Relaxed structures: Sb(0001) on Ta2C(01−12) (anti-CdI2 structure)

The metal film is strained to fit the substrate, and the learned potential PET-MAD placed it. DFT then relaxed the substrate's upper half and the film's two nearest planes, with the rest of the film rigid.

The strained film alone (36 Sb atoms), relaxed in r2SCAN+rVV10:
36
Lattice="0 7.2948 0 -12.4113 0 0 0 0 30.4645" pbc="T T F"
Sb -12.397 2.747 15.57
Sb -8.251 2.754 15.575
Sb -4.132 2.754 15.574
Sb -10.326 6.398 15.564
Sb -6.19 6.399 15.577
Sb -2.055 6.398 15.563
Sb -12.396 0.327 17.142
Sb -8.259 0.333 17.143
Sb -4.121 0.333 17.144
Sb -10.332 3.982 17.137
Sb -2.051 3.981 17.136
Sb -6.191 3.989 17.16
Sb -10.327 1.61 19.633
Sb -6.19 1.61 19.633
Sb -2.053 1.61 19.633
Sb -12.396 5.257 19.633
Sb -8.259 5.257 19.633
Sb -4.122 5.257 19.633
Sb -12.396 2.826 21.144
Sb -8.259 2.826 21.144
Sb -4.122 2.826 21.144
Sb -10.327 6.473 21.144
Sb -6.19 6.473 21.144
Sb -2.053 6.473 21.144
Sb -12.396 0.394 23.415
Sb -8.259 0.394 23.415
Sb -4.122 0.394 23.415
Sb -10.327 4.042 23.415
Sb -6.19 4.042 23.415
Sb -2.053 4.042 23.415
Sb -10.327 1.61 24.925
Sb -6.19 1.61 24.925
Sb -2.053 1.61 24.925
Sb -12.396 5.257 24.925
Sb -8.259 5.257 24.925
Sb -4.122 5.257 24.925

The substrate's slab alone (20 C and 40 Ta atoms), relaxed in r2SCAN+rVV10:
60
Lattice="0 7.2948 0 -12.4113 0 0 0 0 30.4645" pbc="T T F"
Ta -10.859 5.422 5.5
Ta -7.756 5.422 5.5
Ta -4.653 5.422 5.5
Ta -1.55 5.422 5.5
C -9.307 3.929 5.597
C -6.204 3.929 5.597
C -3.102 3.929 5.597
C 0.001 3.929 5.597
Ta -10.858 2.494 6.101
Ta -7.756 2.494 6.101
Ta -4.653 2.494 6.101
Ta -1.55 2.494 6.101
Ta -9.308 0.162 7.157
Ta -6.205 0.162 7.157
Ta -3.102 0.162 7.157
Ta 0.001 0.162 7.157
C -10.859 5.945 7.527
C -7.756 5.945 7.527
C -4.653 5.945 7.527
C -1.551 5.945 7.527
Ta -9.308 4.449 7.847
Ta -6.205 4.449 7.847
Ta -3.102 4.449 7.847
Ta 0.001 4.449 7.847
Ta -10.86 2.131 8.99
Ta -7.757 2.131 8.99
Ta -4.654 2.131 8.99
Ta -1.551 2.131 8.99
C -9.308 0.624 9.308
C -6.206 0.624 9.308
C -3.103 0.624 9.308
C 0 0.624 9.308
Ta -10.86 6.411 9.625
Ta -7.757 6.411 9.625
Ta -4.654 6.411 9.625
Ta -1.551 6.411 9.625
Ta -9.308 4.094 10.77
Ta -6.205 4.094 10.77
Ta -3.102 4.094 10.77
Ta 0.001 4.094 10.77
C -10.859 2.598 11.089
C -7.756 2.598 11.089
C -4.653 2.598 11.089
C -1.551 2.598 11.089
Ta -9.308 1.086 11.457
Ta -6.205 1.086 11.457
Ta -3.102 1.086 11.457
Ta 0 1.086 11.457
Ta -10.858 6.049 12.517
Ta -7.755 6.049 12.517
Ta -4.652 6.049 12.517
Ta -1.55 6.049 12.517
C -12.41 4.615 13.02
C -9.307 4.615 13.02
C -6.204 4.615 13.02
C -3.101 4.615 13.02
Ta -10.859 3.12 13.115
Ta -7.756 3.12 13.115
Ta -4.653 3.12 13.115
Ta -1.55 3.12 13.115

The strained film alone (36 Sb atoms), relaxed in r2SCAN+rVV10:
36
Lattice="0 7.2948 0 -12.4113 0 0 0 0 30.4645" pbc="T T F"
Sb -12.173 2.41 14.892
Sb -8.036 2.41 14.892
Sb -3.899 2.41 14.892
Sb -10.104 6.058 14.892
Sb -5.967 6.058 14.892
Sb -1.83 6.058 14.892
Sb -10.103 3.636 16.473
Sb -5.966 3.636 16.473
Sb -1.829 3.636 16.473
Sb -12.172 7.284 16.473
Sb -8.035 7.284 16.473
Sb -3.898 7.284 16.473
Sb -10.101 1.245 19.083
Sb -5.964 1.245 19.083
Sb -1.827 1.245 19.083
Sb -12.169 4.892 19.083
Sb -8.033 4.892 19.083
Sb -3.895 4.892 19.083
Sb -12.17 2.461 20.593
Sb -8.033 2.461 20.593
Sb -3.895 2.461 20.593
Sb -10.101 6.108 20.593
Sb -5.964 6.108 20.593
Sb -1.827 6.108 20.593
Sb -12.17 0.029 22.864
Sb -8.033 0.029 22.864
Sb -3.895 0.029 22.864
Sb -10.101 3.676 22.864
Sb -5.964 3.676 22.864
Sb -1.827 3.676 22.864
Sb -10.101 1.245 24.374
Sb -5.964 1.245 24.374
Sb -1.827 1.245 24.374
Sb -12.169 4.892 24.374
Sb -8.033 4.892 24.374
Sb -3.895 4.892 24.374
